Relaxed point defects in Sr3Al2O5Cu2Se2 (I4/mmm)

Each is one defect in a periodic cell, named by the atoms that it adds and removes. Nearby atoms may have rearranged, and its site needn't be the most stable one. Unless it was free, the lattice is the bulk crystal's, which may come from another functional.

Sr in place of one Se atom (Al18Cu18O45Se17Sr28, charge -3, atomic moments summing to 0.4 μB), loosely relaxed in r2SCAN:
126
Lattice="11.4686 0 0 0 11.4686 0 5.7343 5.7343 13.7523" pbc="T T T"
O 3.78 3.803 0
O 0.025 7.625 0.028
Sr 1.902 9.556 0.005
Al 7.594 3.829 1.71
Al 11.487 3.848 1.738
Al 7.546 7.622 1.714
Al 3.838 7.657 1.742
Al 3.843 11.494 1.75
Al 7.545 11.498 1.704
Al 3.821 3.827 1.767
Al 11.485 7.63 1.827
Al 11.477 11.5 1.765
O 9.424 7.622 1.877
O 11.449 9.608 1.853
O 9.462 11.51 1.903
O 7.574 1.931 2
O 11.466 1.955 2.019
O 9.521 3.835 1.983
O 3.844 5.736 2.044
O 7.566 5.72 2.026
O 11.46 5.699 1.974
O 1.978 7.664 1.973
O 3.843 9.582 2.043
O 7.505 9.57 1.971
O 1.946 11.503 1.994
O 3.831 1.928 2.056
O 1.928 3.841 2.073
O 5.711 3.832 2.069
O 5.696 7.637 2.13
O 5.703 11.499 2.099
Sr 9.428 9.542 3.254
Sr 9.508 1.918 3.51
Sr 1.92 1.928 3.631
Sr 9.467 5.717 3.626
Sr 1.907 9.63 3.61
Sr 5.711 1.933 3.725
Sr 1.953 5.788 3.651
Sr 5.682 9.554 3.745
Sr 5.722 5.746 3.756
Se 11.34 7.743 4.419
Se 11.528 4.099 5.218
Se 7.691 3.747 5.337
Se 3.806 3.832 5.297
Se 7.726 7.715 5.343
Se 3.75 11.496 5.318
Se 7.584 11.47 5.293
Se 3.693 7.685 5.44
Cu 11.318 13.322 5.693
Sr 10.255 10.294 5.838
Cu 12.958 11.5 6.263
Cu 12.65 7.777 6.423
Cu 8.966 12.998 6.5
Cu 14.255 9.545 6.727
Cu 7.661 5.721 6.801
Cu 5.729 7.621 6.839
Cu 5.739 3.796 6.853
Cu 9.678 3.845 6.876
Cu 3.795 5.714 6.909
Cu 5.643 11.453 6.928
Cu 3.772 13.354 6.948
Cu 13.371 3.738 6.957
Cu 7.494 9.55 7.007
Cu 11.627 5.624 7.112
Cu 10.431 7.693 7.395
Cu 11.966 9.703 7.677
Cu 11.267 12.266 7.654
Se 5.771 5.714 8.446
Se 5.778 13.388 8.429
Se 9.519 5.709 8.474
Se 5.645 9.545 8.487
Se 13.486 5.69 8.613
Se 9.507 9.599 8.608
Se 13.382 13.354 8.551
Se 9.514 13.403 8.763
Se 13.557 9.554 9.289
Sr 7.651 7.641 10.014
Sr 11.491 15.286 10.026
Sr 15.323 15.255 10.031
Sr 11.507 7.612 10.094
Sr 15.373 7.562 10.078
Sr 7.611 11.469 10.05
Sr 15.362 11.552 10.09
Sr 7.623 15.295 10.054
Sr 11.479 11.436 10.254
O 7.648 5.729 11.678
O 11.454 5.71 11.662
O 15.322 5.696 11.725
O 5.769 7.628 11.674
O 9.537 7.625 11.688
O 7.643 9.545 11.668
O 5.761 11.485 11.72
O 7.64 13.393 11.72
O 11.452 13.408 11.681
O 5.753 15.293 11.725
O 9.541 15.306 11.697
O 13.393 15.284 11.688
O 13.412 7.581 11.77
O 11.419 9.526 11.779
O 15.371 9.551 11.797
O 9.522 11.465 11.756
O 13.41 11.522 11.792
O 15.314 13.41 11.759
Al 13.377 5.712 11.947
Al 13.438 9.545 11.885
Al 9.547 13.398 11.947
Al 5.762 5.738 11.983
Al 9.55 5.725 11.956
Al 9.526 9.542 11.973
Al 5.758 9.55 11.975
Al 5.762 13.384 12.019
Al 13.362 13.394 11.971
O 5.762 5.812 13.74
O 9.583 5.751 13.733
Sr 7.65 7.644 13.724
Sr 11.468 7.672 13.674
Sr 15.281 7.654 13.689
O 5.813 9.533 13.736
O 13.353 9.555 13.698
Sr 11.452 11.441 13.721
Sr 7.65 11.487 13.742
Sr 15.287 11.475 13.726
O 9.607 13.401 13.728
O 13.245 13.408 13.724
Sr 11.445 15.298 13.691
Sr 15.299 15.289 13.654
O 13.287 17.175 13.71

Sr in place of one Se atom (Al18Cu18O45Se17Sr28, charge -5, atomic moments summing to 0.5 μB), loosely relaxed in r2SCAN:
126
Lattice="11.4686 0 0 0 11.4686 0 5.7343 5.7343 13.7523" pbc="T T T"
O 0.032 0.1 0.034
Sr 1.913 1.902 0.033
O 3.79 3.745 0.006
O 11.464 7.562 0.031
Al 7.6 3.817 1.721
Al 3.841 7.646 1.691
Al 7.558 7.607 1.706
Al 3.857 11.511 1.75
Al 7.549 11.5 1.713
Al 3.821 3.796 1.774
Al 11.507 3.842 1.752
Al 11.487 7.617 1.82
O 11.451 9.557 1.785
Al 11.476 11.483 1.848
O 9.426 7.591 1.886
O 1.994 7.651 1.938
O 7.499 9.546 1.943
O 9.428 11.504 1.871
O 7.588 1.934 2.011
O 11.474 1.982 2.011
O 9.523 3.828 1.981
O 3.843 5.721 2.007
O 7.562 5.71 2.013
O 11.476 5.683 1.981
O 3.855 9.572 1.992
O 1.982 11.499 1.974
O 3.832 1.921 2.103
O 1.945 3.821 2.079
O 5.709 3.818 2.052
O 5.695 7.619 2.074
O 5.709 11.497 2.087
Sr 9.415 9.529 3.217
Sr 9.564 1.91 3.572
Sr 9.468 5.7 3.615
Sr 1.969 5.775 3.639
Sr 1.915 9.632 3.562
Sr 1.871 1.885 3.724
Sr 5.723 1.917 3.73
Sr 5.699 5.741 3.715
Sr 5.676 9.533 3.711
Se 11.376 7.729 4.365
Se 11.549 4.066 5.145
Se 7.632 11.383 5.145
Se 7.61 3.793 5.243
Se 3.79 3.823 5.307
Se 7.698 7.672 5.287
Se 3.825 11.478 5.308
Se 3.687 7.701 5.415
Sr 10.475 10.332 5.656
Cu 11.165 13.443 6.105
Cu 12.687 7.785 6.385
Cu 8.728 13.157 6.412
Cu 14.023 9.773 6.491
Cu 12.765 11.806 6.75
Cu 9.648 3.894 6.772
Cu 7.665 5.711 6.792
Cu 5.718 7.639 6.811
Cu 13.31 3.633 6.932
Cu 5.71 3.827 6.855
Cu 3.744 5.732 6.882
Cu 7.547 9.56 6.893
Cu 5.744 11.456 6.871
Cu 11.686 5.626 7.035
Cu 3.777 13.31 6.951
Cu 10.449 7.662 7.336
Cu 11.943 9.626 7.69
Cu 10.417 11.975 7.687
Se 5.772 5.734 8.437
Se 5.702 9.542 8.447
Se 5.851 13.39 8.383
Se 9.525 5.679 8.455
Se 9.528 9.669 8.475
Se 13.502 5.664 8.634
Se 13.443 13.367 8.633
Se 9.548 13.444 9.249
Se 13.55 9.554 9.301
Sr 7.673 7.652 10.009
Sr 11.526 7.613 10.076
Sr 15.391 7.565 10.085
Sr 7.624 11.448 10.075
Sr 15.4 11.542 10.078
Sr 7.601 15.336 10.101
Sr 11.535 15.313 10.054
Sr 15.364 15.263 10.054
Sr 11.537 11.464 10.241
O 9.56 7.632 11.638
O 11.476 5.727 11.66
O 7.651 5.76 11.71
O 5.784 7.635 11.679
O 7.658 9.528 11.667
O 5.769 11.46 11.709
O 11.523 13.414 11.74
O 15.346 13.406 11.742
O 13.434 15.299 11.709
O 15.342 5.714 11.751
O 13.429 7.582 11.769
O 11.441 9.522 11.777
O 15.387 9.539 11.795
O 9.548 11.41 11.79
O 13.448 11.513 11.799
O 7.603 13.391 11.777
O 5.755 15.312 11.774
O 9.55 15.357 11.759
Al 13.452 9.538 11.879
Al 9.559 13.397 11.858
Al 9.565 5.746 11.967
Al 13.398 5.725 11.956
Al 5.77 5.763 12.029
Al 5.771 9.54 11.983
Al 9.548 9.531 11.984
Al 5.764 13.366 12.035
Al 13.4 13.392 11.969
O 13.27 5.72 13.714
O 9.615 5.816 13.735
Sr 11.491 7.674 13.677
Sr 15.292 7.653 13.739
O 5.828 9.544 13.742
O 13.365 9.545 13.701
Sr 11.458 11.445 13.698
Sr 7.675 11.486 13.728
Sr 15.293 11.457 13.733
O 9.612 13.383 13.677
O 13.31 13.394 13.721
Sr 7.651 15.286 13.748
Sr 11.45 15.283 13.678
Sr 15.313 15.294 13.671

Sr in place of one Cu atom (Al18Cu17O45Se18Sr28, charge +1), loosely relaxed in r2SCAN:
126
Lattice="11.4686 0 0 0 11.4686 0 5.7343 5.7343 13.7523" pbc="T T T"
O 7.638 0.009 -0.001
O 11.47 0.009 0.015
Sr 1.911 1.911 0.007
Sr 5.737 1.911 -0.001
Sr 9.562 1.911 0.007
O 7.639 3.814 -0.001
O 11.47 3.814 0.014
Sr 1.913 5.735 -0.001
Sr 9.56 5.735 -0.001
Al 3.834 3.828 1.767
Al 7.642 3.828 1.768
Al 11.472 3.838 1.789
Al 3.839 7.645 1.751
Al 7.636 7.645 1.752
Al 11.471 7.646 1.76
Al 3.834 11.463 1.768
Al 7.642 11.463 1.768
Al 11.472 11.454 1.789
O 11.472 5.752 2.049
O 1.928 7.646 2.04
O 9.547 7.646 2.042
O 11.472 9.541 2.049
O 3.833 1.912 2.061
O 7.643 1.912 2.062
O 11.473 1.912 2.076
O 1.926 3.832 2.056
O 5.738 3.822 2.078
O 9.55 3.831 2.058
O 3.84 5.737 2.05
O 7.636 5.737 2.052
O 5.737 7.645 2.059
O 3.839 9.554 2.051
O 7.637 9.554 2.053
O 1.926 11.46 2.056
O 5.738 11.469 2.079
O 9.55 11.461 2.058
Sr 1.942 1.913 3.642
Sr 9.537 1.913 3.641
Sr 5.737 1.912 3.689
Sr 5.737 5.741 3.687
Sr 1.939 5.77 3.664
Sr 9.539 5.77 3.666
Sr 1.937 9.524 3.665
Sr 9.54 9.523 3.667
Sr 5.738 9.551 3.687
Se 11.476 3.987 5.073
Se 11.478 11.31 5.074
Se 3.846 3.823 5.274
Se 7.634 3.821 5.271
Se 3.834 7.649 5.269
Se 7.643 7.648 5.269
Se 11.474 7.649 5.329
Se 3.845 11.475 5.274
Se 7.632 11.474 5.27
Cu 5.739 3.823 6.883
Cu 9.339 4.012 6.902
Cu 13.566 4.027 6.859
Cu 11.459 5.643 6.871
Cu 3.89 5.805 6.877
Cu 7.573 5.808 6.874
Cu 5.734 7.644 6.875
Cu 9.557 7.644 6.865
Cu 13.386 7.643 6.868
Cu 3.89 9.489 6.876
Cu 7.571 9.486 6.874
Cu 11.459 9.652 6.871
Cu 9.343 11.278 6.892
Cu 13.57 11.265 6.863
Cu 5.738 11.463 6.883
Cu 3.727 13.384 6.878
Cu 7.725 13.38 6.878
Sr 11.459 13.377 6.874
Se 5.73 13.377 8.422
Se 5.734 5.738 8.481
Se 13.375 5.748 8.477
Se 9.561 5.754 8.481
Se 5.732 9.548 8.481
Se 9.559 9.538 8.479
Se 13.373 9.539 8.475
Se 9.396 13.38 8.672
Se 13.539 13.376 8.673
Sr 7.638 7.645 10.063
Sr 11.471 7.647 10.06
Sr 15.298 7.646 10.062
Sr 7.607 11.444 10.085
Sr 11.47 11.445 10.106
Sr 15.327 11.443 10.084
Sr 7.608 15.315 10.086
Sr 11.47 15.314 10.107
Sr 15.326 15.313 10.083
O 7.644 5.748 11.699
O 11.47 5.74 11.687
O 15.295 5.747 11.697
O 5.734 7.645 11.692
O 9.559 7.646 11.67
O 13.38 7.645 11.671
O 7.644 9.544 11.698
O 15.295 9.544 11.698
O 11.47 9.552 11.687
O 5.735 11.455 11.709
O 9.549 11.458 11.69
O 13.389 11.458 11.692
O 7.63 13.38 11.7
O 11.47 13.38 11.673
O 15.309 13.38 11.699
O 5.734 15.304 11.709
O 9.55 15.302 11.691
O 13.388 15.301 11.692
Al 5.735 5.747 11.998
Al 9.554 5.742 11.981
Al 13.387 5.742 11.982
Al 5.735 9.545 11.998
Al 9.553 9.55 11.981
Al 13.387 9.55 11.982
Al 5.735 13.38 11.989
Al 9.544 13.38 11.96
Al 13.396 13.38 11.961
Sr 11.471 11.472 13.743
O 9.568 13.38 13.734
O 13.374 13.38 13.735
Sr 11.471 15.288 13.743
O 9.57 5.744 13.751
O 9.569 9.548 13.75
O 5.736 13.38 13.751
Sr 7.647 15.29 13.75
Sr 15.295 15.291 13.751

Cu in place of one O atom (Al18Cu19O44Se18Sr27, charge +1), loosely relaxed in r2SCAN:
126
Lattice="11.4686 0 0 0 11.4686 0 5.7343 5.7343 13.7523" pbc="T T T"
Sr 5.759 5.724 0.005
Sr 5.76 9.568 0.006
Al 11.566 4.044 1.74
Al 11.567 11.248 1.74
Al 3.837 3.832 1.754
Al 7.667 3.767 1.77
Al 3.853 7.646 1.759
Al 7.678 7.645 1.768
Al 11.479 7.646 1.755
Al 3.837 11.459 1.754
Al 7.666 11.526 1.77
O 3.803 1.912 2.043
O 5.738 3.807 2.043
O 7.691 5.68 2.048
O 1.948 7.646 2.033
O 7.69 9.613 2.049
O 5.738 11.486 2.044
Cu 10.758 1.911 2.109
O 9.619 3.723 2.095
O 1.939 3.869 2.054
O 3.861 5.746 2.053
O 11.474 5.808 2.104
O 5.789 7.646 2.071
O 9.546 7.646 2.065
O 3.862 9.547 2.053
O 11.474 9.484 2.105
O 1.94 11.424 2.052
O 9.616 11.569 2.095
O 7.65 1.913 2.177
Sr 1.893 1.912 3.694
Sr 5.691 1.913 3.712
Sr 5.75 5.728 3.693
Sr 9.557 5.721 3.724
Sr 1.953 5.764 3.728
Sr 1.952 9.532 3.728
Sr 5.75 9.565 3.692
Sr 9.557 9.573 3.722
Sr 9.351 1.914 4.185
Se 3.806 3.83 5.284
Se 11.461 3.843 5.315
Se 3.856 7.648 5.296
Se 7.657 7.65 5.279
Se 11.478 7.651 5.291
Se 3.802 11.467 5.284
Se 11.457 11.456 5.314
Se 7.563 3.886 5.4
Se 7.561 11.405 5.4
Cu 5.643 3.818 6.933
Cu 13.369 3.825 6.88
Cu 9.553 3.864 6.914
Cu 3.818 5.738 6.874
Cu 11.47 5.748 6.88
Cu 7.649 5.806 6.934
Cu 5.747 7.642 6.88
Cu 9.571 7.645 6.867
Cu 13.391 7.643 6.864
Cu 7.646 9.487 6.936
Cu 3.816 9.557 6.874
Cu 11.468 9.55 6.881
Cu 9.551 11.426 6.913
Cu 5.641 11.466 6.934
Cu 13.365 11.463 6.879
Cu 3.788 13.382 6.861
Cu 7.582 13.38 6.93
Cu 11.48 13.383 6.885
Se 9.553 13.377 8.433
Se 5.73 5.739 8.477
Se 13.38 5.734 8.454
Se 9.567 5.751 8.482
Se 5.727 9.545 8.477
Se 9.562 9.54 8.478
Se 13.38 9.55 8.455
Se 5.708 13.377 8.482
Se 13.373 13.376 8.461
Sr 7.645 7.644 10.031
Sr 11.478 7.645 10.016
Sr 15.295 7.644 9.979
Sr 7.656 11.48 10.007
Sr 11.478 11.467 10.014
Sr 15.281 11.47 10.016
Sr 7.656 15.278 10.006
Sr 11.478 15.29 10.015
Sr 15.282 15.286 10.016
O 13.394 7.646 11.637
O 5.74 11.49 11.623
O 11.489 13.379 11.641
O 5.739 15.268 11.622
O 7.657 5.721 11.653
O 11.476 5.739 11.668
O 15.302 5.732 11.662
O 5.742 7.644 11.716
O 9.56 7.645 11.675
O 7.657 9.569 11.652
O 11.476 9.552 11.668
O 15.303 9.558 11.662
O 9.574 11.47 11.661
O 13.382 11.458 11.691
O 7.674 13.38 11.686
O 15.277 13.379 11.681
O 9.574 15.288 11.661
O 13.382 15.3 11.691
Al 5.761 5.694 11.942
Al 9.57 5.731 11.948
Al 13.364 5.727 11.947
Al 5.761 9.596 11.943
Al 9.57 9.559 11.948
Al 13.364 9.564 11.946
Al 5.738 13.38 11.94
Al 9.601 13.379 11.945
Al 13.371 13.379 11.959
Sr 15.247 7.645 13.449
O 9.562 5.726 13.728
O 13.404 5.79 13.735
Sr 7.656 7.646 13.703
Sr 11.447 7.646 13.732
O 13.405 9.502 13.735
O 9.56 9.565 13.728
O 5.769 9.679 13.723
Sr 7.712 11.515 13.667
Sr 15.271 11.486 13.689
O 5.734 13.381 13.726
O 9.616 13.38 13.729
O 13.379 13.379 13.741
Sr 7.712 15.246 13.667
Sr 15.27 15.274 13.69
O 5.768 17.077 13.722

Cu in place of one O atom (Al18Cu19O44Se18Sr27, charge -1), relaxed in r2SCAN:
126
Lattice="11.4686 0 0 0 11.4686 0 5.7343 5.7343 13.7523" pbc="T T T"
Sr 1.942 1.91 0.035
Sr 9.527 1.912 0.035
O 11.467 3.961 0.011
O 0.003 11.324 0.006
Al 3.88 3.856 1.727
Al 7.589 3.856 1.726
Al 3.853 7.645 1.742
Al 7.617 7.646 1.742
Al 3.881 11.436 1.726
Al 7.589 11.436 1.726
Al 11.472 4.057 1.809
Al 11.469 7.646 1.751
Al 11.467 11.233 1.802
O 3.868 1.914 2.028
O 7.604 1.911 2.028
O 2.063 3.923 1.962
O 9.403 3.922 1.966
O 3.885 5.773 2.045
O 7.586 5.775 2.042
O 1.949 7.646 2.034
O 5.735 7.645 2.049
O 9.521 7.646 2.033
O 3.886 9.517 2.041
O 7.585 9.518 2.043
O 2.067 11.369 1.965
O 9.406 11.367 1.958
O 5.736 3.838 2.095
O 11.469 5.84 2.113
O 11.47 9.452 2.114
O 5.734 11.455 2.094
Cu 11.467 1.909 2.431
Sr 5.736 1.912 3.693
Sr 1.95 5.735 3.696
Sr 9.521 5.734 3.695
Sr 5.737 5.757 3.7
Sr 5.735 9.536 3.699
Sr 1.95 9.561 3.695
Sr 9.521 9.56 3.694
Sr 2.097 1.913 3.8
Sr 9.371 1.917 3.802
Se 3.843 3.848 5.34
Se 7.627 3.85 5.345
Se 11.472 3.812 5.315
Se 3.825 7.648 5.303
Se 7.648 7.649 5.303
Se 11.473 7.65 5.307
Se 3.843 11.446 5.342
Se 7.627 11.446 5.339
Se 11.47 11.488 5.315
Cu 5.734 3.832 6.926
Cu 9.599 3.832 6.913
Cu 13.341 3.837 6.914
Cu 11.468 5.702 6.895
Cu 3.817 5.76 6.909
Cu 7.649 5.763 6.911
Cu 5.735 7.643 6.88
Cu 9.578 7.641 6.877
Cu 13.363 7.642 6.88
Cu 3.816 9.533 6.908
Cu 7.644 9.534 6.907
Cu 11.466 9.593 6.892
Cu 5.735 11.455 6.923
Cu 9.598 11.455 6.912
Cu 13.342 11.458 6.911
Cu 3.816 13.382 6.883
Cu 7.644 13.38 6.883
Cu 11.469 13.384 6.948
Se 9.539 5.75 8.49
Se 5.734 5.751 8.49
Se 13.4 5.753 8.494
Se 5.729 9.538 8.487
Se 9.536 9.537 8.484
Se 13.394 9.54 8.485
Se 5.73 13.376 8.471
Se 9.53 13.376 8.482
Se 13.403 13.379 8.486
Sr 11.466 7.646 9.994
Sr 7.64 11.462 10.028
Sr 11.466 11.468 9.985
Sr 15.293 11.463 10.029
Sr 7.641 15.294 10.028
Sr 11.467 15.29 9.985
Sr 15.294 15.295 10.029
Sr 7.63 7.646 10.075
Sr 15.304 7.646 10.076
O 11.467 5.734 11.585
O 11.468 9.557 11.586
O 5.732 11.483 11.638
O 9.56 11.469 11.643
O 13.373 11.469 11.644
O 11.467 13.379 11.629
O 5.733 15.274 11.634
O 9.562 15.288 11.645
O 13.373 15.289 11.645
O 7.649 5.726 11.692
O 15.288 5.726 11.695
O 9.56 7.647 11.661
O 13.375 7.646 11.66
O 7.647 9.565 11.694
O 15.287 9.564 11.693
O 7.654 13.379 11.661
O 15.281 13.379 11.661
O 5.734 7.645 11.766
Al 9.579 5.734 11.929
Al 13.357 5.733 11.928
Al 9.578 9.558 11.93
Al 13.357 9.557 11.93
Al 9.564 13.378 11.924
Al 13.371 13.379 11.923
Al 5.734 5.708 11.995
Al 5.733 9.582 11.998
Al 5.733 13.379 11.953
O 9.657 5.722 13.699
O 13.279 5.721 13.699
Sr 11.469 7.647 13.703
O 9.657 9.573 13.7
O 13.281 9.571 13.7
Sr 7.697 11.478 13.72
Sr 11.468 11.494 13.704
Sr 15.24 11.478 13.722
O 5.735 13.38 13.727
O 9.581 13.378 13.705
O 13.355 13.38 13.704
Sr 7.699 15.281 13.719
Sr 11.468 15.265 13.702
Sr 15.239 15.281 13.717

Cu in place of one Se atom (Al18Cu19O45Se17Sr27, charge +1), loosely relaxed in r2SCAN:
126
Lattice="11.4686 0 0 0 11.4686 0 5.7343 5.7343 13.7523" pbc="T T T"
O 3.818 0.001 0
O 7.653 0 -0.001
O 0 3.817 0.001
O 0 7.649 0
Al 3.826 3.826 1.775
Al 7.644 3.825 1.774
Al 11.469 3.823 1.778
Al 3.826 7.644 1.775
Al 7.645 7.644 1.775
Al 11.469 7.643 1.776
Al 3.825 11.469 1.777
Al 7.646 11.468 1.776
Al 11.469 11.467 1.771
O 3.823 1.911 2.072
O 7.648 1.91 2.072
O 11.47 1.906 2.09
O 1.911 3.821 2.072
O 5.735 3.821 2.066
O 9.559 3.823 2.072
O 3.824 5.735 2.068
O 7.648 5.734 2.065
O 11.469 5.733 2.078
O 1.911 7.647 2.073
O 5.735 7.647 2.067
O 9.559 7.647 2.071
O 3.824 9.56 2.073
O 7.649 9.559 2.072
O 11.469 9.56 2.09
O 1.907 11.47 2.089
O 5.736 11.469 2.078
O 9.564 11.469 2.092
Sr 1.921 1.919 3.702
Sr 5.734 1.914 3.71
Sr 9.551 1.923 3.7
Sr 1.912 5.735 3.709
Sr 5.738 5.735 3.71
Sr 9.555 5.737 3.709
Sr 9.55 9.546 3.702
Sr 1.918 9.553 3.7
Sr 5.739 9.556 3.71
Se 3.825 3.822 5.286
Se 7.651 3.822 5.286
Se 11.47 3.782 5.311
Se 3.822 7.65 5.286
Se 7.655 7.654 5.285
Se 11.469 7.681 5.312
Se 3.781 11.469 5.312
Se 7.683 11.467 5.312
Cu 11.467 11.469 5.5
Cu 5.736 3.829 6.874
Cu 9.535 3.852 6.874
Cu 13.405 3.85 6.872
Cu 3.83 5.735 6.873
Cu 7.637 5.738 6.873
Cu 11.467 5.734 6.855
Cu 5.738 7.636 6.873
Cu 9.536 7.611 6.876
Cu 13.405 7.611 6.875
Cu 3.853 9.535 6.876
Cu 7.612 9.536 6.876
Cu 11.466 9.547 6.889
Cu 5.734 11.467 6.855
Cu 9.545 11.466 6.89
Cu 13.389 11.464 6.888
Cu 3.852 13.404 6.873
Cu 7.61 13.404 6.873
Cu 11.464 13.391 6.891
Se 9.565 9.566 8.422
Se 13.366 9.568 8.421
Se 9.561 13.367 8.422
Se 13.368 13.363 8.421
Se 5.731 5.731 8.452
Se 9.56 5.73 8.458
Se 13.374 5.729 8.457
Se 5.732 9.558 8.459
Se 5.728 13.374 8.457
Sr 7.64 7.64 10.038
Sr 11.468 7.642 10.043
Sr 15.295 7.64 10.038
Sr 7.641 11.467 10.043
Sr 11.469 11.464 10.037
Sr 15.294 11.466 10.042
Sr 7.639 15.294 10.037
Sr 11.468 15.294 10.043
Sr 15.3 15.293 10.036
O 7.646 5.733 11.682
O 11.468 5.734 11.685
O 15.292 5.733 11.681
O 5.733 7.645 11.682
O 9.556 7.646 11.675
O 13.38 7.645 11.674
O 7.646 9.556 11.675
O 11.468 9.556 11.672
O 15.29 9.556 11.674
O 5.733 11.468 11.684
O 9.558 11.468 11.671
O 13.379 11.468 11.671
O 7.647 13.38 11.675
O 11.469 13.379 11.67
O 15.29 13.379 11.674
O 5.734 15.29 11.683
O 9.556 15.29 11.674
O 13.381 15.289 11.673
Al 5.734 5.734 11.969
Al 9.557 5.734 11.973
Al 13.381 5.733 11.972
Al 5.734 9.556 11.974
Al 9.558 9.558 11.973
Al 13.378 9.558 11.972
Al 5.735 13.379 11.973
Al 9.559 13.378 11.974
Al 13.379 13.378 11.974
O 5.735 5.734 13.749
Sr 7.649 7.649 13.74
Sr 11.469 7.646 13.75
Sr 15.289 7.649 13.741
O 9.558 9.556 13.75
O 13.38 9.556 13.749
Sr 11.469 11.469 13.746
O 9.558 13.38 13.75
Sr 7.65 15.288 13.741
Sr 11.469 15.29 13.749
Sr 15.289 15.288 13.74
Sr 7.648 11.469 13.75
Sr 15.29 11.468 13.75
O 13.381 13.381 13.75

Cu in place of one Se atom (Al18Cu19O45Se17Sr27, charge -1), relaxed in r2SCAN:
126
Lattice="11.4686 0 0 0 11.4686 0 5.7343 5.7343 13.7523" pbc="T T T"
Sr 1.892 1.892 0.045
Sr 9.578 1.891 0.047
Sr 1.892 9.576 0.044
Sr 9.577 9.576 0.047
O 11.469 11.469 0.08
Al 3.829 3.828 1.778
Al 7.641 3.828 1.777
Al 11.469 3.85 1.766
Al 3.829 7.64 1.778
Al 7.641 7.64 1.777
Al 11.469 7.621 1.763
Al 3.85 11.468 1.765
Al 7.621 11.468 1.764
O 11.471 1.989 1.993
O 11.471 9.482 1.992
O 1.989 11.469 1.992
O 9.482 11.469 1.995
Al 11.47 11.468 1.961
O 3.842 1.924 2.064
O 7.628 1.923 2.065
O 1.924 3.841 2.063
O 5.735 3.829 2.078
O 9.545 3.841 2.065
O 3.831 5.734 2.078
O 7.641 5.734 2.078
O 11.471 5.736 2.115
O 1.924 7.626 2.064
O 5.735 7.639 2.077
O 9.546 7.628 2.065
O 3.842 9.545 2.063
O 7.628 9.545 2.065
O 5.736 11.469 2.116
Sr 1.891 1.891 3.678
Sr 5.734 1.909 3.725
Sr 9.581 1.889 3.678
Sr 1.908 5.732 3.725
Sr 5.736 5.736 3.716
Sr 9.565 5.736 3.723
Sr 1.89 9.579 3.678
Sr 5.734 9.561 3.723
Sr 9.583 9.579 3.677
Cu 11.465 11.464 4.985
Se 11.47 3.747 5.345
Se 3.819 3.82 5.293
Se 7.655 3.818 5.293
Se 3.82 7.654 5.292
Se 7.655 7.655 5.29
Se 11.472 7.717 5.345
Se 3.743 11.47 5.347
Se 7.719 11.473 5.348
Cu 11.467 5.734 6.847
Cu 11.468 9.746 6.83
Cu 5.734 11.467 6.846
Cu 9.752 11.469 6.831
Cu 13.183 11.469 6.837
Cu 11.467 13.19 6.83
Cu 5.736 3.822 6.872
Cu 9.553 3.808 6.895
Cu 13.386 3.811 6.893
Cu 3.823 5.736 6.872
Cu 7.642 5.735 6.872
Cu 5.737 7.641 6.872
Cu 13.389 7.65 6.893
Cu 9.553 7.651 6.892
Cu 3.811 9.551 6.892
Cu 7.652 9.552 6.892
Cu 3.811 13.387 6.894
Cu 7.654 13.388 6.896
Se 5.73 5.729 8.463
Se 9.55 5.729 8.459
Se 13.384 5.73 8.459
Se 5.73 9.548 8.458
Se 9.542 9.542 8.482
Se 13.392 9.54 8.483
Se 5.732 13.383 8.46
Se 9.542 13.39 8.489
Se 13.395 13.397 8.491
Sr 11.467 7.648 10.025
Sr 7.645 11.468 10.026
Sr 11.469 11.467 10.002
Sr 15.287 11.465 10.026
Sr 11.47 15.288 10.026
Sr 7.636 7.635 10.065
Sr 15.299 7.636 10.061
Sr 7.635 15.298 10.062
Sr 15.298 15.301 10.061
O 11.468 5.733 11.636
O 5.732 11.467 11.637
O 7.645 5.732 11.723
O 15.292 5.734 11.724
O 5.732 7.645 11.722
O 9.559 7.643 11.677
O 13.377 7.643 11.678
O 7.644 9.559 11.678
O 11.468 9.558 11.674
O 15.293 9.558 11.679
O 9.558 11.467 11.673
O 13.378 11.467 11.675
O 7.643 13.377 11.679
O 11.468 13.378 11.674
O 15.292 13.377 11.678
O 5.733 15.291 11.724
O 9.559 15.292 11.679
O 13.377 15.292 11.679
Al 5.735 5.735 12.049
Al 9.57 5.734 11.973
Al 13.366 5.734 11.972
Al 5.734 9.569 11.974
Al 9.553 9.553 11.969
Al 13.383 9.552 11.968
Al 5.734 13.366 11.972
Al 9.553 13.383 11.969
Al 13.383 13.382 11.968
O 9.633 5.735 13.743
O 13.305 5.734 13.742
Sr 11.469 7.661 13.738
O 5.735 9.633 13.744
O 9.566 9.565 13.749
O 13.372 9.565 13.748
Sr 7.663 11.468 13.737
Sr 11.468 11.468 13.731
Sr 15.275 11.468 13.74
O 5.734 13.304 13.741
O 9.566 13.371 13.749
O 13.371 13.371 13.749
Sr 11.469 15.275 13.739
